Relaxed point defects in Rb3BiO3 (P213)

Each is one defect in a periodic cell, named by the atoms that it adds and removes. Nearby atoms may have rearranged, and its site needn't be the most stable one. Unless it was free, the lattice is the bulk crystal's, which may come from another functional.

O in place of one Bi atom (Bi7O25Rb24, charge -3), loosely relaxed in r2SCAN:
56
Lattice="8.7892 8.7892 0 8.7892 0 -8.7892 0 8.7892 -8.7892" pbc="T T T"
Rb 9.716 9.627 -16.843
O 14.573 13.69 -15.461
Bi 15.253 15.646 -15.512
Rb 9.334 8.352 -13.576
O 6.621 7.083 -13.452
Rb 17.202 13.473 -13.519
O 8.263 10.855 -13.175
Rb 12.916 17.166 -12.911
Rb 12.884 8.334 -12.847
Rb 13.634 13.575 -12.751
O 10.993 14.74 -12.819
O 13.594 10.896 -11.615
Rb 10.596 11.148 -11.416
Bi 6.95 10.8 -11.264
Bi 15.619 10.847 -11.109
O 7.119 4.119 -11.003
O 7.184 12.893 -10.97
O 10.432 8.338 -10.909
Bi 10.874 15.221 -10.802
Bi 10.895 6.317 -10.704
Rb 6.945 6.959 -10.698
O 4.138 6.516 -10.464
O 12.948 6.547 -10.42
Rb 4.073 9.135 -9.255
Rb 12.807 9.155 -9.251
O 10.958 3.063 -9.219
Rb 4.768 12.788 -9.236
O 15.426 10.5 -9.073
Rb 13.527 12.834 -9.123
O 6.502 10.4 -9.023
O 10.957 11.465 -8.568
Rb 8.466 4.093 -8.43
Rb 9.034 9.171 -8.446
Rb 8.167 12.559 -8.2
O 11.116 3.373 -7.748
O 8.486 6.673 -7.185
O 8.457 15.305 -7.149
Rb 11.339 6.082 -6.865
Rb 2.445 6.107 -6.819
O 5.993 4.815 -6.685
Bi 6.45 6.851 -6.726
O 3.056 8.656 -6.592
O 11.658 9.061 -6.613
Bi 11.355 11.12 -6.557
Rb 4.589 10.904 -6.418
Rb 6.207 1.975 -6.14
O 9.447 11.097 -5.787
Rb 9.24 8.4 -4.859
Rb 8.488 4.732 -4.715
O 6.647 7.128 -4.667
Rb 4.907 4.813 -3.993
O 2.151 5.761 -3.918
O 4.969 2.112 -3.292
Rb 2.088 2.441 -2.934
O 10.504 8.459 -2.215
Rb 6.99 6.838 -1.836

O in place of one Bi atom (Bi7O25Rb24, charge -5), loosely relaxed in r2SCAN:
56
Lattice="8.7892 8.7892 0 8.7892 0 -8.7892 0 8.7892 -8.7892" pbc="T T T"
Rb 9.491 9.535 -16.815
Bi 15.278 15.602 -15.472
O 14.861 13.571 -15.435
O 10.187 11.497 -15.026
Rb 8.999 8.633 -13.462
Rb 17.279 13.521 -13.496
O 6.618 6.97 -13.408
O 7.168 10.681 -13.326
Rb 12.854 8.354 -12.812
Rb 4.306 8.587 -12.815
Rb 13.595 13.622 -12.82
O 10.883 14.63 -12.658
Rb 10.713 11.365 -12.325
O 13.601 10.964 -11.661
Bi 6.851 10.802 -11.15
Bi 15.631 10.837 -11.246
O 7.119 4.097 -11.071
O 10.471 8.638 -11.108
O 7.226 12.897 -10.975
Bi 10.901 6.334 -10.675
Bi 10.923 15.285 -10.696
O 4.207 6.645 -10.555
Rb 7.043 6.887 -10.594
O 13 6.651 -10.453
O 10.927 4.363 -9.587
Rb 12.594 9.311 -9.378
Rb 13.479 12.925 -9.274
O 15.556 10.364 -9.234
Rb 4.837 12.889 -9.189
Rb 4.158 9.229 -9.094
O 6.64 10.463 -8.84
Rb 9.162 9.091 -8.52
Rb 8.439 4.061 -8.43
Rb 8.368 12.698 -8.385
O 11.106 11.815 -8.234
O 8.532 6.564 -7.258
O 8.528 15.537 -7.086
Rb 11.16 5.173 -6.871
Bi 6.289 6.91 -6.797
Rb 5.756 2.032 -6.67
O 5.626 4.873 -6.74
Rb 2.593 5.969 -6.7
O 4.273 8.02 -6.673
O 11.774 9.267 -6.517
Bi 11.108 11.208 -6.259
Rb 6.192 10.556 -6.217
O 9.078 10.916 -5.931
Rb 9.38 8.068 -5.018
Rb 8.258 4.445 -4.948
O 6.651 7.139 -4.715
Rb 4.92 4.735 -3.945
O 2.204 5.628 -3.898
Rb 2.016 2.555 -2.708
O 4.748 2.167 -2.586
O 10.481 8.51 -2.143
Rb 6.99 6.889 -1.984

O in place of one Bi atom (Bi7O25Rb24, charge -2, atomic moments summing to 0.8 μB), loosely relaxed in r2SCAN:
56
Lattice="8.7892 8.7892 0 8.7892 0 -8.7892 0 8.7892 -8.7892" pbc="T T T"
Rb 9.511 9.389 -17.069
Bi 15.251 15.573 -15.554
O 14.629 13.595 -15.446
Rb 12.584 11.171 -14.838
Rb 9.36 8.28 -13.599
O 6.64 7.114 -13.509
Rb 17.208 13.457 -13.52
O 8.29 10.827 -13.13
Rb 12.921 8.327 -12.857
Rb 12.922 17.154 -12.875
O 11.015 14.761 -12.775
Rb 13.7 13.663 -12.698
O 13.525 10.935 -11.608
Bi 6.913 10.889 -11.437
Rb 10.634 11.138 -11.278
Bi 15.568 10.845 -11.166
O 7.115 4.102 -11.033
O 10.484 8.332 -10.908
O 7.178 12.899 -10.928
Bi 10.894 15.223 -10.753
Bi 10.909 6.306 -10.723
Rb 6.979 7.079 -10.696
O 12.963 6.497 -10.421
O 4.148 6.574 -10.391
O 6.825 9.932 -9.508
Rb 12.855 9.131 -9.237
Rb 4.742 12.784 -9.181
O 10.983 2.923 -9.099
Rb 4.107 9.145 -9.084
O 15.448 10.451 -9.126
Rb 13.551 12.858 -9.125
Rb 8.459 4.119 -8.513
O 11 11.497 -8.528
Rb 9.236 9.079 -8.404
Rb 8.186 12.477 -8.186
O 11.065 3.735 -7.833
O 8.457 15.269 -7.231
O 8.522 6.673 -7.126
Rb 2.446 6.125 -6.843
Rb 11.346 6.232 -6.803
O 6.073 4.782 -6.685
Bi 6.49 6.825 -6.71
O 2.895 8.733 -6.561
O 11.741 9.115 -6.583
Bi 11.373 11.161 -6.511
Rb 6.213 1.942 -6.271
O 9.441 11.078 -5.81
Rb 9.227 8.435 -4.798
Rb 8.545 4.774 -4.749
O 6.668 7.083 -4.651
Rb 4.87 4.856 -4.037
O 2.158 5.789 -3.948
O 4.929 2.15 -3.378
Rb 2.067 2.413 -2.881
O 10.49 8.461 -2.138
Rb 6.994 6.851 -1.818

O in place of one Bi atom (Bi7O25Rb24, charge -4, atomic moments summing to 0.9 μB), loosely relaxed in r2SCAN:
56
Lattice="8.7892 8.7892 0 8.7892 0 -8.7892 0 8.7892 -8.7892" pbc="T T T"
Rb 9.304 9.4 -17.054
Bi 15.216 15.548 -15.536
O 14.844 13.505 -15.409
O 9.649 11.413 -15.144
Rb 9.195 8.401 -13.563
O 6.592 7.064 -13.491
Rb 17.251 13.503 -13.526
O 7.871 10.742 -13.016
Rb 12.866 8.377 -12.791
Rb 13.58 13.606 -12.799
Rb 12.94 17.261 -12.848
O 10.876 14.642 -12.691
Rb 10.533 11.258 -12.286
O 13.597 10.953 -11.706
Bi 15.611 10.849 -11.244
O 7.087 4.113 -11.099
O 10.455 8.578 -11.08
Bi 6.828 10.865 -11.106
O 7.144 12.94 -10.887
Bi 10.863 6.343 -10.655
Rb 7.009 6.924 -10.679
Bi 10.898 15.226 -10.703
O 4.176 6.611 -10.53
O 12.962 6.636 -10.443
O 10.919 4.312 -9.554
Rb 12.648 9.318 -9.343
Rb 4.13 9.195 -9.157
O 15.488 10.388 -9.221
Rb 4.8 12.936 -9.181
Rb 13.521 12.88 -9.208
O 6.712 10.392 -8.939
Rb 8.352 4.118 -8.485
Rb 9.248 9.059 -8.487
Rb 8.425 12.73 -8.361
O 11.103 11.767 -8.319
O 8.542 6.592 -7.152
O 8.463 15.508 -7.193
Rb 11.029 5.105 -6.856
Bi 6.313 6.917 -6.777
Rb 2.643 6.015 -6.722
O 4.302 8.116 -6.685
O 5.662 4.874 -6.648
O 11.85 9.275 -6.529
Rb 6.238 2.064 -6.381
Bi 11.215 11.229 -6.326
Rb 6.272 10.523 -6.245
O 9.181 10.946 -5.934
Rb 9.367 8.174 -4.961
Rb 8.271 4.685 -4.81
O 6.636 7.209 -4.695
Rb 4.839 4.842 -3.915
O 2.139 5.692 -3.903
O 4.769 2.161 -2.807
Rb 1.996 2.578 -2.761
O 10.449 8.461 -2.104
Rb 6.947 6.946 -1.934

Rb in place of one O atom (Bi8O23Rb25, charge +1), loosely relaxed in r2SCAN:
56
Lattice="8.7892 8.7892 0 8.7892 0 -8.7892 0 8.7892 -8.7892" pbc="T T T"
O 14.806 13.523 -15.479
Bi 15.209 15.552 -15.526
Bi 11.607 11.242 -15.323
O 10.708 9.336 -15.009
Rb 8.383 10.779 -14.962
O 6.488 7.09 -13.476
Rb 17.16 13.447 -13.499
Rb 9.102 8.057 -13.242
Rb 12.825 8.522 -12.888
Rb 13.566 13.454 -12.833
O 11.089 14.895 -12.831
Rb 12.859 17.212 -12.82
Bi 6.826 10.862 -11.293
O 13.56 10.867 -11.328
Rb 10.805 11.215 -11.199
O 7.2 12.886 -11.071
O 7.132 4.073 -10.979
Bi 15.596 10.815 -10.971
Bi 10.931 6.367 -10.76
O 10.52 8.399 -10.842
Bi 10.874 15.26 -10.816
Rb 6.782 6.872 -10.697
O 12.963 6.53 -10.444
O 4.082 6.572 -10.291
O 6.733 10.338 -9.3
Rb 12.796 9.11 -9.167
Rb 4.066 9.25 -9.244
Rb 4.779 12.8 -9.168
Rb 13.553 12.901 -9.077
O 15.568 10.491 -8.899
Rb 0.432 8.963 -8.683
O 10.958 2.648 -8.556
Rb 8.617 4.229 -8.61
O 11.032 11.647 -8.458
Rb 8.402 12.869 -8.471
Rb 9.156 9.124 -8.449
O 8.523 6.685 -7.111
O 8.456 15.445 -7.101
Rb 11.317 6.393 -6.78
Rb 2.386 6.525 -6.784
Bi 6.496 6.539 -6.733
O 6.429 4.459 -6.479
O 11.614 9.327 -6.473
Rb 6.435 10.671 -6.491
Rb 5.407 1.798 -6.442
Bi 10.998 11.321 -6.415
O 9.009 11.037 -6.081
Rb 9.158 8.5 -4.783
O 6.544 7.127 -4.748
Rb 8.616 4.976 -4.573
Rb 4.817 4.789 -4.016
O 2.155 5.959 -4.008
O 4.792 2.15 -2.882
Rb 2.007 2.487 -2.527
O 10.52 8.505 -2.231
Rb 6.854 6.861 -1.95

Rb in place of one O atom (Bi8O23Rb25, charge -1), loosely relaxed in r2SCAN:
56
Lattice="8.7892 8.7892 0 8.7892 0 -8.7892 0 8.7892 -8.7892" pbc="T T T"
O 14.858 13.503 -15.486
Bi 15.203 15.575 -15.479
Bi 11.653 11.297 -15.349
O 10.673 9.441 -14.875
Rb 8.427 10.91 -14.788
Rb 17.17 13.415 -13.523
O 15.246 15.681 -13.391
Rb 9.027 8.002 -13.24
Rb 12.799 8.489 -12.928
Rb 13.518 13.458 -12.87
O 11.071 14.985 -12.837
Rb 12.929 17.253 -12.818
O 13.51 10.871 -11.409
Rb 10.753 11.161 -11.297
Bi 6.826 10.838 -11.202
Bi 15.562 10.801 -11.104
O 7.213 12.887 -11.064
O 7.116 4.055 -10.994
O 10.487 8.374 -10.854
Bi 10.884 15.29 -10.796
Bi 10.922 6.342 -10.736
Rb 6.812 6.831 -10.663
O 12.972 6.536 -10.506
O 4.116 6.584 -10.355
Rb 12.77 9.105 -9.227
Rb 4.068 9.241 -9.207
O 6.697 10.394 -9.148
O 15.525 10.382 -9.062
Rb 4.791 12.833 -9.135
Rb 13.532 12.887 -9.134
O 10.962 2.607 -8.588
Rb 8.599 4.19 -8.611
Rb 0.418 8.99 -8.581
O 11.007 11.575 -8.571
Rb 9.151 9.148 -8.452
Rb 8.393 12.864 -8.454
O 8.527 6.737 -7.113
O 8.46 15.428 -7.071
Rb 11.321 6.438 -6.777
Bi 6.477 6.568 -6.754
Rb 2.372 6.536 -6.748
Rb 5.468 1.747 -6.599
O 6.451 4.471 -6.516
O 11.626 9.339 -6.482
Bi 11.074 11.369 -6.503
Rb 6.472 10.66 -6.397
O 9.087 11.044 -6.101
Rb 9.199 8.537 -4.794
O 6.563 7.095 -4.732
Rb 8.604 5.069 -4.555
Rb 4.842 4.74 -4.031
O 2.137 5.895 -3.987
O 4.772 2.166 -2.732
Rb 2.007 2.487 -2.53
O 10.509 8.534 -2.201
Rb 6.855 6.879 -1.909

Rb in place of one O atom (Bi8O23Rb25, charge +2, atomic moments summing to 0.7 μB), relaxed in r2SCAN:
56
Lattice="8.7892 8.7892 0 8.7892 0 -8.7892 0 8.7892 -8.7892" pbc="T T T"
Bi 15.244 15.568 -15.626
O 14.811 13.557 -15.382
Bi 11.528 11.154 -15.21
O 6.47 7.454 -13.653
Rb 17.261 13.523 -13.558
Rb 9.248 8.31 -13.547
Rb 12.938 8.471 -12.88
Rb 13.598 13.467 -12.784
O 10.996 14.649 -12.741
Rb 12.676 16.988 -12.662
O 13.61 10.873 -11.485
Bi 6.782 10.853 -11.152
Rb 10.867 11.269 -11.173
O 7.127 4.126 -11.113
Bi 15.641 10.855 -11.107
O 10.5 8.524 -10.976
O 7.037 12.897 -10.961
Bi 10.914 6.5 -10.877
Rb 6.756 6.953 -10.896
O 10.457 17.107 -10.919
Bi 10.83 15.068 -10.717
O 12.934 6.591 -10.462
O 4.063 6.444 -10.294
O 6.606 10.379 -9.151
Rb 4.103 9.043 -9.128
Rb 12.871 9.198 -9.142
Rb 4.727 12.882 -9.111
O 15.6 10.496 -9.048
Rb 13.634 12.791 -9
Rb 8.633 4.655 -8.938
Rb 0.429 8.876 -8.614
Rb 9.156 9.148 -8.476
O 11.029 11.581 -8.441
Rb 8.399 12.817 -8.428
O 10.65 2.853 -8.227
O 8.554 6.703 -7.066
O 8.506 15.408 -7.11
Rb 2.489 6.268 -6.875
Rb 8.074 2.486 -6.815
Rb 11.316 6.403 -6.73
Bi 6.517 6.627 -6.706
O 2.602 9.11 -6.588
O 6.367 4.551 -6.53
O 11.636 9.244 -6.404
Bi 11.063 11.255 -6.402
Rb 6.422 10.727 -6.35
O 9.054 11.017 -6.052
Rb 5.38 1.407 -5.739
O 6.592 7.113 -4.699
Rb 9.154 8.467 -4.734
Rb 8.471 4.909 -4.47
O 2.199 6.098 -4.119
Rb 4.783 4.769 -4.013
O 4.759 2.023 -2.875
Rb 1.999 2.34 -2.409
Rb 6.839 6.906 -1.915

Rb in place of one O atom (Bi8O23Rb25, charge -2, atomic moments summing to 0.6 μB), loosely relaxed in r2SCAN:
56
Lattice="8.7892 8.7892 0 8.7892 0 -8.7892 0 8.7892 -8.7892" pbc="T T T"
O 14.793 13.479 -15.467
Bi 15.166 15.576 -15.473
Bi 11.692 11.215 -15.364
O 10.677 9.401 -14.911
Rb 17.162 13.44 -13.545
O 15.264 15.581 -13.381
Rb 8.925 8.172 -13.207
Rb 12.811 8.455 -12.933
Rb 13.528 13.415 -12.838
O 11.056 14.936 -12.835
Rb 12.971 17.216 -12.817
O 13.582 10.827 -11.396
Bi 6.795 10.794 -11.268
Rb 10.817 11.153 -11.271
O 7.168 4.025 -11.007
Bi 15.616 10.773 -11.025
O 7.024 12.908 -11.015
O 10.499 8.398 -10.834
Bi 10.908 15.256 -10.806
Bi 10.91 6.375 -10.719
Rb 6.827 6.815 -10.677
O 12.952 6.575 -10.514
O 4.149 6.543 -10.445
Rb 4.162 9.236 -9.269
Rb 4.786 12.809 -9.178
Rb 12.804 9.125 -9.15
O 6.723 10.503 -9.145
Rb 13.57 12.915 -9.064
O 15.538 10.464 -8.963
Rb 8.651 4.308 -8.661
O 10.931 2.595 -8.575
Rb 0.394 8.946 -8.6
Rb 9.113 9.14 -8.455
O 11.027 11.517 -8.534
Rb 8.372 12.845 -8.5
O 8.632 6.689 -7.064
O 8.403 15.388 -7.135
Bi 6.502 6.594 -6.773
Rb 11.365 6.386 -6.742
Rb 2.251 6.604 -6.662
O 6.582 4.495 -6.565
O 11.635 9.314 -6.463
Bi 11.05 11.337 -6.465
Rb 5.403 1.886 -6.428
Rb 6.467 10.658 -6.411
Rb 8.453 2.223 -6.248
O 9.055 11.028 -6.092
Rb 9.227 8.48 -4.798
O 6.592 7.171 -4.747
Rb 8.54 4.998 -4.478
Rb 4.826 4.795 -4.095
O 2.06 5.934 -3.951
O 4.709 2.225 -2.894
Rb 2.007 2.471 -2.54
O 10.536 8.504 -2.178
Rb 6.83 6.84 -1.908

Rb in place of one Bi atom (Bi7O24Rb25, charge -2), relaxed in r2SCAN:
56
Lattice="8.7892 8.7892 0 8.7892 0 -8.7892 0 8.7892 -8.7892" pbc="T T T"
Rb 9.384 9.382 -16.99
Bi 15.205 15.524 -15.523
O 14.762 13.487 -15.402
Rb 11.379 11.384 -14.989
O 8.768 11.008 -14.478
Rb 9.26 8.446 -13.627
O 6.56 7.094 -13.483
Rb 17.243 13.5 -13.511
Rb 12.833 8.406 -12.855
O 10.973 14.762 -12.889
Rb 12.864 17.241 -12.87
Rb 13.607 13.604 -12.765
O 13.483 10.97 -11.599
Rb 10.651 11.19 -11.325
Bi 6.853 10.828 -11.206
Bi 15.522 10.843 -11.167
O 7.099 4.092 -11.022
O 7.206 12.875 -11.022
O 10.415 8.421 -10.933
Bi 10.848 15.201 -10.851
Bi 10.83 6.377 -10.728
Rb 6.888 6.879 -10.696
O 4.097 6.554 -10.484
O 12.877 6.558 -10.371
Rb 12.786 9.174 -9.202
O 6.647 10.41 -9.163
O 15.382 10.406 -9.153
Rb 4.726 12.826 -9.175
Rb 3.955 9.255 -9.137
Rb 13.503 12.859 -9.127
O 11.01 3.104 -8.814
Rb 9.09 9.092 -8.488
O 10.997 11.503 -8.508
Rb 8.377 12.787 -8.409
Rb 8.446 3.954 -8.325
O 8.423 6.646 -7.167
O 8.43 15.379 -7.17
Rb 11.193 6.255 -6.935
Rb 2.502 6.222 -6.795
Bi 6.378 6.852 -6.75
O 5.828 4.853 -6.649
O 3.115 8.77 -6.571
O 11.504 9.072 -6.583
Bi 11.105 11.109 -6.47
Rb 6.25 10.648 -6.395
Rb 6.219 1.995 -6.299
O 9.067 10.991 -6.081
Rb 8.406 4.723 -4.753
Rb 9.175 8.375 -4.796
O 6.56 7.204 -4.703
Rb 4.812 4.812 -3.98
O 2.142 5.826 -3.938
O 4.855 2.14 -2.967
Rb 1.999 2.499 -2.573
O 10.415 8.427 -2.204
Rb 6.89 6.884 -1.902

Bi in place of one O atom (Bi9O23Rb24, charge +1), relaxed in r2SCAN:
56
Lattice="8.7892 8.7892 0 8.7892 0 -8.7892 0 8.7892 -8.7892" pbc="T T T"
Rb 9.064 9.038 -17.314
Bi 11.825 11.363 -15.57
O 14.698 13.376 -15.462
Bi 15.143 15.412 -15.532
O 10.866 9.446 -15.101
Bi 9.429 10.914 -14.146
Rb 17.129 13.342 -13.491
O 15.211 15.732 -13.488
Rb 9.031 7.834 -13.304
Rb 12.694 8.515 -12.863
O 10.939 14.962 -12.879
Rb 12.871 17.212 -12.894
Rb 13.463 13.493 -12.775
O 13.518 10.876 -11.504
Bi 6.841 10.84 -11.289
Bi 15.552 10.814 -11.13
O 7.195 12.887 -11.121
O 7.107 4.066 -10.991
O 10.441 8.311 -10.852
Rb 10.845 11.199 -10.917
Bi 10.803 15.272 -10.839
Bi 10.928 6.303 -10.738
Rb 6.799 6.821 -10.685
O 12.967 6.568 -10.518
O 4.037 6.566 -10.393
Rb 4.085 9.205 -9.389
O 6.729 10.389 -9.259
Rb 4.914 12.901 -9.329
Rb 12.863 9.096 -9.147
O 15.442 10.395 -9.101
Rb 13.553 12.906 -9.144
O 11.158 2.81 -8.69
Rb 8.451 4.085 -8.49
Rb 9.181 9.142 -8.462
Rb 8.436 12.793 -8.474
O 11.119 11.758 -8.293
O 8.401 6.731 -7.196
O 8.402 15.308 -7.094
Rb 2.367 6.174 -6.852
Rb 11.196 6.427 -6.833
Bi 6.364 6.822 -6.825
O 6.045 4.78 -6.661
O 11.624 9.183 -6.564
Rb 5.886 1.966 -6.465
Rb 6.541 10.616 -6.421
Bi 11.172 11.195 -6.315
O 9.141 11.017 -6.022
O 6.467 7.315 -4.807
Rb 9.161 8.51 -4.754
Rb 8.374 5.14 -4.656
Rb 4.801 4.803 -4.073
O 2.118 5.825 -3.985
O 4.8 2.138 -2.895
Rb 1.984 2.501 -2.602
O 10.435 8.524 -2.142
Rb 6.854 6.952 -1.989

Bi in place of one O atom (Bi9O23Rb24, charge +3), loosely relaxed in r2SCAN:
56
Lattice="8.7892 8.7892 0 8.7892 0 -8.7892 0 8.7892 -8.7892" pbc="T T T"
Rb 9.135 9.133 -17.171
Bi 15.168 15.42 -15.604
O 14.826 13.384 -15.471
Bi 11.319 11.701 -15.086
O 10.49 9.872 -14.617
Bi 8.354 11.515 -14.263
O 15.179 15.861 -13.579
Rb 17.188 13.417 -13.537
Rb 9.002 8.024 -13.382
Rb 12.661 8.474 -12.969
Rb 13.592 13.542 -12.814
Rb 12.829 17.27 -12.827
O 11.19 14.992 -12.681
O 8.007 11.825 -12.162
O 13.498 10.882 -11.628
Bi 6.701 10.271 -11.294
Bi 15.533 10.788 -11.282
Rb 10.719 11.162 -11.293
O 7.111 4.017 -11.008
Bi 10.896 6.284 -10.852
O 10.369 8.284 -10.898
Rb 6.855 6.714 -10.763
Bi 10.988 15.345 -10.645
O 12.932 6.498 -10.514
O 4.18 6.694 -10.071
Rb 12.613 9.147 -9.358
O 15.434 10.175 -9.293
O 6.796 10.622 -9.282
Rb 4.764 12.835 -9.16
Rb 13.573 12.801 -9.203
Rb 4.016 9.312 -9.069
Rb 8.602 4.148 -8.683
Rb 9.144 9.122 -8.463
O 11.093 11.644 -8.507
Rb 8.468 12.795 -8.538
O 11.053 2.812 -8.332
O 8.427 15.369 -7.177
O 8.567 6.686 -7.004
Rb 2.317 6.183 -6.884
Rb 5.56 1.373 -6.754
Bi 6.596 6.331 -6.672
Rb 11.327 6.519 -6.74
O 11.604 9.267 -6.54
Bi 11.111 11.286 -6.471
Rb 6.419 10.689 -6.417
O 6.818 4.197 -6.18
O 9.088 11.084 -6.153
O 6.419 7.181 -4.812
Rb 9.221 8.681 -4.755
O 2.177 5.912 -4.109
Rb 4.796 4.718 -4.027
Rb 8.565 5.614 -4.012
O 4.816 2.237 -2.746
Rb 2.004 2.501 -2.467
O 10.542 8.579 -2.012
Rb 6.675 7.393 -1.724

Bi in place of one O atom (Bi9O23Rb24, charge -1), loosely relaxed in r2SCAN:
56
Lattice="8.7892 8.7892 0 8.7892 0 -8.7892 0 8.7892 -8.7892" pbc="T T T"
Rb 9.193 9.053 -17.227
Bi 15.265 15.482 -15.508
Bi 11.53 10.993 -15.421
O 14.863 13.454 -15.447
Bi 8.995 11.108 -14.15
O 6.554 6.946 -13.455
Rb 17.191 13.359 -13.485
Rb 9.231 7.855 -13.448
Rb 12.675 8.482 -12.852
Rb 13.486 13.468 -12.882
O 11.032 15.025 -12.903
Rb 12.968 17.244 -12.903
O 13.529 10.875 -11.525
Bi 6.821 10.962 -11.208
Bi 15.56 10.796 -11.134
Rb 10.797 11.134 -11.05
O 7.114 4.049 -10.996
O 7.051 13.027 -10.941
Bi 10.882 15.291 -10.866
O 10.39 8.267 -10.809
Bi 10.872 6.263 -10.665
Rb 6.881 6.836 -10.71
O 4.124 6.578 -10.472
O 12.896 6.528 -10.329
Rb 4.121 9.189 -9.35
O 6.698 10.456 -9.168
Rb 13.504 12.902 -9.239
Rb 12.78 9.124 -9.125
O 15.41 10.349 -9.119
Rb 4.765 12.808 -9.106
O 11.04 2.669 -8.635
Rb 8.419 4.056 -8.418
Rb 9.104 9.133 -8.445
O 11.109 11.625 -8.359
Rb 8.437 12.798 -8.438
O 8.376 6.697 -7.13
O 8.506 15.319 -7.129
Rb 2.583 6.166 -6.878
Rb 11.148 6.257 -6.82
Bi 6.331 6.964 -6.815
O 2.981 8.887 -6.792
O 5.683 4.992 -6.733
Rb 5.823 2.124 -6.49
O 11.565 9.146 -6.525
Rb 6.358 10.665 -6.383
Bi 11.116 11.168 -6.348
O 9.079 11.011 -6.059
O 6.404 7.424 -4.775
Rb 9.173 8.552 -4.767
Rb 8.337 5.4 -4.408
Rb 4.83 4.861 -3.996
O 2.159 5.748 -3.892
O 4.785 2.202 -2.915
Rb 2.015 2.489 -2.528
O 10.449 8.523 -2.182
Rb 6.762 7.011 -1.812

Bi in place of one O atom (Bi9O23Rb24, charge +2, atomic moments summing to 0.7 μB), loosely relaxed in r2SCAN:
56
Lattice="8.7892 8.7892 0 8.7892 0 -8.7892 0 8.7892 -8.7892" pbc="T T T"
Rb 9.148 9.151 -17.115
Bi 15.174 15.403 -15.584
O 14.812 13.368 -15.515
Bi 11.565 11.539 -15.245
O 10.277 10.088 -14.407
Bi 8.431 11.595 -14.169
Rb 17.179 13.415 -13.519
O 15.192 15.752 -13.541
Rb 8.974 8.019 -13.384
Rb 12.638 8.518 -12.997
Rb 13.549 13.504 -12.836
Rb 12.859 17.257 -12.847
O 11.178 15.021 -12.695
O 7.968 11.891 -11.998
O 13.516 10.892 -11.589
Bi 6.71 10.286 -11.295
Bi 15.556 10.795 -11.282
Rb 10.741 11.181 -11.324
O 7.138 4.015 -10.962
Bi 10.897 6.282 -10.875
O 10.381 8.286 -10.909
Rb 6.849 6.697 -10.725
Bi 10.957 15.326 -10.662
O 12.927 6.493 -10.511
O 4.153 6.647 -10.091
Rb 12.618 9.151 -9.336
O 15.459 10.112 -9.32
O 6.772 10.556 -9.256
Rb 4.773 12.802 -9.209
Rb 13.603 12.803 -9.179
Rb 4.062 9.275 -9.119
Rb 8.63 4.157 -8.589
Rb 8.444 12.775 -8.581
O 11.027 2.651 -8.462
Rb 9.16 9.129 -8.477
O 11.1 11.657 -8.499
O 8.433 15.342 -7.167
O 8.522 6.766 -7.02
Rb 2.33 6.13 -6.913
Rb 5.612 1.508 -6.78
Bi 6.532 6.409 -6.69
Rb 11.27 6.47 -6.72
O 11.624 9.267 -6.535
Bi 11.144 11.288 -6.464
Rb 6.476 10.63 -6.422
O 6.697 4.312 -6.256
O 9.123 11.108 -6.143
O 6.391 7.244 -4.8
Rb 9.227 8.691 -4.771
O 2.19 5.93 -4.138
Rb 4.839 4.725 -4.032
Rb 8.52 5.654 -4.031
O 4.806 2.224 -2.764
Rb 1.994 2.465 -2.477
O 10.499 8.556 -2.009
Rb 6.682 7.371 -1.721

Bi in place of one O atom (Bi9O23Rb24, charge +4, atomic moments summing to 0.7 μB), loosely relaxed in r2SCAN:
56
Lattice="8.7892 8.7892 0 8.7892 0 -8.7892 0 8.7892 -8.7892" pbc="T T T"
Rb 9.143 9.127 -17.171
O 11.131 11.637 -17.069
Bi 15.139 15.408 -15.608
O 14.753 13.368 -15.442
Bi 11.444 11.754 -15.075
O 10.6 9.976 -14.584
Bi 8.261 11.506 -14.266
O 15.187 15.921 -13.6
Rb 17.179 13.43 -13.541
Rb 9.041 8.043 -13.419
Rb 12.684 8.45 -12.942
Rb 12.798 17.241 -12.823
Rb 13.616 13.596 -12.75
O 11.138 14.947 -12.699
O 7.969 11.787 -12.224
O 13.495 10.891 -11.656
Bi 6.67 10.226 -11.257
Bi 15.529 10.792 -11.277
Rb 10.728 11.168 -11.267
O 7.122 4.017 -11.014
Bi 10.889 6.287 -10.854
O 10.34 8.283 -10.91
Rb 6.906 6.703 -10.772
Bi 10.996 15.317 -10.649
O 12.928 6.518 -10.536
O 4.202 6.685 -10.131
Rb 12.607 9.148 -9.382
O 15.433 10.209 -9.271
O 6.78 10.612 -9.265
Rb 13.576 12.798 -9.21
Rb 4.806 12.866 -9.206
Rb 4.012 9.271 -9.071
Rb 8.613 4.128 -8.726
Rb 9.154 9.118 -8.46
O 11.091 11.671 -8.495
Rb 8.458 12.795 -8.527
O 8.397 15.359 -7.191
O 8.575 6.65 -7.004
Rb 2.293 6.142 -6.893
Rb 5.526 1.287 -6.758
Rb 11.333 6.563 -6.763
Bi 6.602 6.347 -6.689
O 11.599 9.274 -6.553
Bi 11.104 11.291 -6.465
Rb 6.45 10.678 -6.39
O 6.879 4.19 -6.133
O 9.085 11.09 -6.146
O 6.416 7.197 -4.845
Rb 9.228 8.674 -4.754
O 2.159 5.911 -4.114
Rb 4.757 4.726 -4.029
Rb 8.501 5.635 -3.923
O 4.812 2.216 -2.758
Rb 2.002 2.483 -2.508
O 10.528 8.55 -2.011
Rb 6.664 7.41 -1.671
